Relaxed structures: Fm-3m YP(100) on F-43m CdS(110)

3 cells of YP(100) on 2 of CdS(110), with [011] along [1-10]; the film is strained by +3.4% and −2.5% in the plane and +0.1% along its normal. The learned potential PET-MAD placed the film on the substrate, for up to three pairs of terminations. DFT then relaxed up to 6 Å on each side of the interface, with the rest of the substrate held and the rest of the film rigid, and the same atoms of each slab alone.

The interface (22 Cd, 15 P, 22 S and 15 Y atoms), relaxed in r2SCAN+rVV10:
74
Lattice="4.1451 0 0 0 11.7241 0 0 0 48" pbc="T T F"
S 2.08 1.59 6.635
S 2.08 7.452 6.635
Cd 0.007 0.443 7.283
Cd 0.007 6.305 7.283
Cd 2.078 2.964 8.732
Cd 2.078 8.827 8.732
S 0.005 4.418 8.9
S 0.005 10.28 8.9
S 2.076 1.511 10.872
S 2.076 7.373 10.872
Cd 0.003 0.048 10.966
Cd 0.003 5.91 10.966
Cd 2.072 2.931 12.976
S 0 4.396 12.976
Cd 2.072 8.793 12.976
S 0 10.258 12.976
Cd 0 0 15.049
S 2.072 1.466 15.049
Cd 0 5.862 15.049
S 2.072 7.327 15.049
Cd 2.072 2.931 17.121
S 0 4.396 17.121
Cd 2.072 8.793 17.121
S 0 10.258 17.121
Cd 0 0 19.194
S 2.072 1.466 19.194
Cd 0 5.862 19.194
S 2.072 7.327 19.194
Cd 2.072 2.931 21.267
S 0 4.396 21.267
Cd 2.072 8.793 21.267
S 0 10.258 21.267
S 2.067 7.157 23.212
Cd 4.14 0.137 23.265
S 2.067 1.582 23.388
Cd 4.139 5.712 23.442
Cd 2.064 8.833 25.055
S 4.136 10.217 25.16
Cd 2.063 2.883 25.609
S 4.136 4.397 25.645
S 2.061 1.05 27.336
S 2.06 7.654 27.259
Cd 4.134 11.276 27.438
Cd 4.132 6.195 27.47
Y 2.062 8.341 29.92
P 4.134 10.327 29.889
Y 2.061 0.644 30.022
P 4.134 2.557 30.117
P 4.134 6.327 30.078
Y 2.061 4.399 30.21
P 2.062 8.375 32.808
Y 4.135 10.326 32.829
P 2.062 0.533 32.872
Y 4.135 2.483 32.899
P 2.062 4.467 32.921
Y 4.135 6.425 32.891
Y 2.062 0.55 35.703
P 4.135 2.504 35.703
Y 2.062 4.458 35.703
P 4.135 6.412 35.703
Y 2.062 8.366 35.703
P 4.135 10.32 35.703
P 2.059 0.552 38.518
Y 4.134 2.507 38.547
P 2.059 4.46 38.518
Y 4.134 6.415 38.547
P 2.059 8.368 38.518
Y 4.134 10.323 38.547
Y 2.062 0.555 41.268
Y 2.062 4.463 41.268
Y 2.062 8.371 41.268
P 4.135 2.507 41.388
P 4.135 6.415 41.388
P 4.135 10.323 41.388

The strained slab of Fm-3m YP(100) alone (15 P and 15 Y atoms), relaxed in r2SCAN+rVV10:
30
Lattice="4.1451 0 0 0 11.7241 0 0 0 25.6" pbc="T T F"
P 4.138 2.5 7.105
P 4.138 6.408 7.105
P 4.138 10.316 7.105
Y 2.066 0.546 7.229
Y 2.066 4.454 7.229
Y 2.066 8.362 7.229
P 2.066 0.545 9.978
Y 4.139 2.499 9.96
P 2.066 4.453 9.978
Y 4.139 6.407 9.96
P 2.066 8.361 9.978
Y 4.139 10.315 9.96
Y 2.067 0.543 12.801
P 4.139 2.497 12.801
Y 2.067 4.451 12.801
P 4.139 6.405 12.801
Y 2.067 8.359 12.801
P 4.139 10.313 12.801
P 2.064 0.545 15.615
Y 4.139 2.5 15.644
P 2.064 4.454 15.615
Y 4.139 6.408 15.644
P 2.064 8.361 15.615
Y 4.139 10.316 15.644
Y 2.067 0.548 18.366
Y 2.067 4.456 18.366
Y 2.067 8.364 18.366
P 4.139 2.501 18.485
P 4.139 6.409 18.485
P 4.139 10.317 18.485
